Relaxed structures: P63/mmc Ti3SiC2(0001) on P21/c La2SiO5(010)

15 cells of Ti3SiC2(0001) on 2 of La2SiO5(010), with [11-20] along [100]; the film is strained by +1.2% and −0.2% in the plane and −0.3% along its normal. The learned potential PET-MAD placed the film on the substrate, for up to three pairs of terminations. DFT then relaxed up to 6 Å on each side of the interface, with the rest of the substrate held and the rest of the film rigid, and the same atoms of each slab alone.

The strained slab of P63/mmc Ti3SiC2(0001) alone (60 C, 30 Si and 90 Ti atoms), relaxed in r2SCAN+rVV10:
180
Lattice="-2.962 8.7938 0 -14.0234 0 0 0 0 30.24" pbc="T T F"
Si -2.95 7.736 6.967
Si -8.864 0.58 7.087
Si -13.132 1.06 7.532
Si -5.865 1.404 7.477
Si -7.839 2.683 7.475
Si -6.545 4.873 7.47
Si -9.87 8.116 7.505
Si -13.987 8.695 7.529
Si -3.643 2.006 7.559
Si -11.983 3.157 7.574
Si -4.107 4.348 7.628
Si -12.835 5.513 7.598
Si -8.695 5.987 7.614
Si -15.004 6.508 7.556
Si -4.953 6.833 7.673
Ti -10.5 1.724 9.593
Ti -12.454 7.576 9.598
Ti -4.416 8.716 9.585
Ti -4.502 0.565 9.693
Ti -7.466 1.104 9.684
Ti -13.479 2.346 9.737
Ti -2.511 2.925 9.691
Ti -5.486 3.45 9.655
Ti -8.434 4.116 9.666
Ti -11.492 4.649 9.67
Ti -14.46 5.238 9.745
Ti -3.441 5.828 9.657
Ti -6.462 6.406 9.673
Ti -15.447 8.18 9.662
Ti -9.441 6.984 9.803
C -9.163 0.545 10.716
C -1.156 1.715 10.698
C -10.127 3.476 10.7
C -11.145 6.413 10.747
C -3.117 7.596 10.732
C -6.097 8.184 10.722
C -12.149 1.155 10.754
C -4.136 2.304 10.778
C -7.149 2.89 10.758
C -13.132 4.078 10.807
C -2.138 4.661 10.759
C -5.13 5.236 10.759
C -8.116 5.811 10.826
C -14.12 6.997 10.759
C -9.096 8.764 10.802
Ti -13.836 0.551 12.037
Ti -2.798 1.127 12.031
Ti -8.817 2.306 12.024
Ti -11.8 2.893 12.048
Ti -3.805 4.076 12.048
Ti -6.786 4.648 12.046
Ti -4.778 7.002 12.032
Ti -13.784 8.761 12.023
Ti -5.811 1.728 12.054
Ti -14.826 3.484 12.065
Ti -9.803 5.227 12.065
Ti -12.796 5.838 12.052
Ti -15.81 6.425 12.05
Ti -7.764 7.59 12.063
Ti -10.802 8.179 12.053
C -4.479 0.552 13.315
C -7.481 1.138 13.315
C -10.484 1.724 13.315
C -13.486 2.311 13.315
C -2.465 2.897 13.315
C -5.467 3.483 13.315
C -8.469 4.069 13.315
C -11.471 4.656 13.315
C -14.473 5.242 13.315
C -3.452 5.828 13.315
C -6.454 6.414 13.315
C -9.456 7.001 13.315
C -12.458 7.587 13.315
C -15.46 8.173 13.315
C -4.439 8.759 13.315
Ti -9.154 0.55 14.419
Ti -12.157 1.137 14.419
Ti -1.135 1.723 14.419
Ti -4.138 2.309 14.419
Ti -7.14 2.896 14.419
Ti -10.142 3.482 14.419
Ti -13.144 4.068 14.419
Ti -2.123 4.654 14.419
Ti -5.125 5.241 14.419
Ti -8.127 5.827 14.419
Ti -11.129 6.413 14.419
Ti -14.131 6.999 14.419
Ti -3.11 7.586 14.419
Ti -6.112 8.172 14.419
Ti -9.114 8.758 14.419
Si -13.831 0.545 16.437
Si -2.81 1.131 16.437
Si -5.812 1.718 16.437
Si -8.814 2.304 16.437
Si -11.816 2.89 16.437
Si -14.819 3.476 16.437
Si -3.797 4.063 16.437
Si -6.799 4.649 16.437
Si -9.801 5.235 16.437
Si -12.804 5.822 16.437
Si -15.806 6.408 16.437
Si -4.785 6.994 16.437
Si -7.787 7.58 16.437
Si -10.789 8.166 16.437
Si -13.791 8.753 16.437
Ti -9.154 0.553 18.455
Ti -12.156 1.139 18.455
Ti -1.135 1.726 18.455
Ti -4.137 2.312 18.455
Ti -7.139 2.898 18.455
Ti -10.141 3.484 18.455
Ti -13.144 4.071 18.455
Ti -2.123 4.657 18.455
Ti -5.125 5.243 18.455
Ti -8.127 5.83 18.455
Ti -11.129 6.416 18.455
Ti -14.131 7.002 18.455
Ti -3.11 7.588 18.455
Ti -6.112 8.175 18.455
Ti -9.114 8.761 18.455
C -4.48 0.556 19.547
C -7.482 1.143 19.547
C -10.484 1.729 19.547
C -13.486 2.315 19.547
C -2.465 2.901 19.547
C -5.467 3.487 19.547
C -8.469 4.074 19.547
C -11.471 4.66 19.547
C -14.473 5.246 19.547
C -3.452 5.832 19.547
C -6.454 6.419 19.547
C -9.456 7.005 19.547
C -12.459 7.591 19.547
C -15.461 8.178 19.547
C -4.439 8.764 19.547
Ti -13.826 0.556 20.82
Ti -2.804 1.142 20.82
Ti -5.806 1.728 20.82
Ti -8.809 2.315 20.82
Ti -11.811 2.901 20.82
Ti -14.813 3.487 20.82
Ti -3.792 4.074 20.82
Ti -6.794 4.66 20.82
Ti -9.796 5.246 20.82
Ti -12.798 5.832 20.82
Ti -15.8 6.419 20.82
Ti -4.779 7.005 20.82
Ti -7.781 7.591 20.82
Ti -10.783 8.177 20.82
Ti -13.785 8.764 20.82
C -9.152 0.559 22.133
C -12.154 1.145 22.133
C -1.133 1.732 22.133
C -4.135 2.318 22.133
C -7.137 2.904 22.133
C -10.14 3.49 22.133
C -13.142 4.077 22.133
C -2.121 4.663 22.133
C -5.123 5.249 22.133
C -8.125 5.835 22.133
C -11.127 6.422 22.133
C -14.129 7.008 22.133
C -3.108 7.594 22.133
C -6.11 8.18 22.133
C -9.112 8.767 22.133
Ti -4.476 0.562 23.16
Ti -7.478 1.148 23.16
Ti -10.48 1.734 23.16
Ti -13.483 2.321 23.16
Ti -2.461 2.907 23.16
Ti -5.463 3.493 23.16
Ti -8.466 4.079 23.16
Ti -11.468 4.665 23.16
Ti -14.47 5.252 23.16
Ti -3.449 5.838 23.16
Ti -6.451 6.424 23.16
Ti -9.453 7.01 23.16
Ti -12.455 7.597 23.16
Ti -15.457 8.183 23.16
Ti -4.436 8.769 23.16
